Relaxed point defects in Cd3Se2S (Cc)

Each is one defect in a periodic cell, named by the atoms that it adds and removes. Nearby atoms may have rearranged, and its site needn't be the most stable one. Unless it was free, the lattice is the bulk crystal's, which may come from another functional.

One interstitial O atom (Cd36OS12Se24), relaxed in r2SCAN+rVV10 with the lattice free:
73
Lattice="-8.5866 -6.3392 -6.9617 0.0104 -12.7414 0.0446 -4.9158 -12.7864 14.0523" pbc="T T T"
Cd -8.619 -18.06 -6.785
Cd -8.618 -9.501 -6.843
Cd -6.153 -13.735 -3.454
Cd -9.805 -15.892 -3.398
Cd -9.76 -11.662 -3.361
Cd -6.161 -9.643 -3.37
Cd -6.07 -5.315 -3.355
Se -7.337 -15.894 -2.485
Se -3.679 -13.826 -2.518
S -7.367 -11.707 -2.512
Se -3.663 -9.535 -2.544
Se -7.371 -7.453 -2.516
S -3.665 -5.356 -2.536
Cd -7.391 -11.768 0.034
Cd -3.693 -5.405 0.009
Cd -3.602 -13.832 0.125
Cd -3.717 -9.489 0.092
Cd -11.013 -22.228 0.176
Cd -7.296 -20.191 0.169
Cd -7.381 -15.868 0.16
Cd -11.005 -13.79 0.159
Se -4.908 -11.688 0.934
Se -1.224 -9.517 0.949
Se -8.6 -18.057 1.001
Se -4.881 -15.98 0.983
S -8.6 -13.794 0.978
S -1.211 -13.82 0.981
S -4.911 -7.424 0.966
Se -1.226 -5.349 0.961
Se -8.548 -22.344 1.064
Cd -8.645 -13.79 3.518
Cd -1.234 -13.788 3.521
Cd -4.935 -20.138 3.558
Cd -8.583 -18.111 3.649
Cd -12.283 -16.179 3.61
Cd -4.947 -16.064 3.62
Cd -4.853 -11.704 3.574
Cd -12.176 -24.502 3.677
Cd -8.602 -22.436 3.707
Cd -12.314 -20.181 4.062
S -2.414 -11.671 4.271
Se -6.156 -13.846 4.398
S -6.162 -18.114 4.489
Se -9.815 -15.947 4.51
Se -2.456 -15.92 4.487
Se -6.11 -9.569 4.48
Se -2.481 -7.435 4.478
S -9.799 -24.501 4.561
Se -9.751 -20.253 4.639
Cd -2.371 -11.622 6.781
Cd -6.151 -18.153 7.037
Cd -6.142 -13.842 7.034
Cd -13.388 -26.557 7.132
Cd -9.808 -24.528 7.115
Cd -6.137 -22.269 7.165
Cd -9.857 -15.902 7.153
Cd -9.697 -20.225 7.269
S -3.652 -13.689 7.571
Se -3.648 -9.631 7.944
Se -11.032 -22.372 8.044
Se -3.68 -18.045 8.002
Se -7.351 -15.99 7.985
S -11.022 -26.558 8.051
Se -7.334 -24.453 8.054
S -7.296 -20.187 8.053
Se -11.036 -18.086 8.058
O -3.514 -13.06 9.037
Cd -7.339 -20.164 10.601
Cd -7.427 -16.061 10.623
Cd -7.278 -24.485 10.702
Se -4.853 -20.314 11.466
Se -4.944 -16.068 11.53
S -4.966 -11.729 11.656
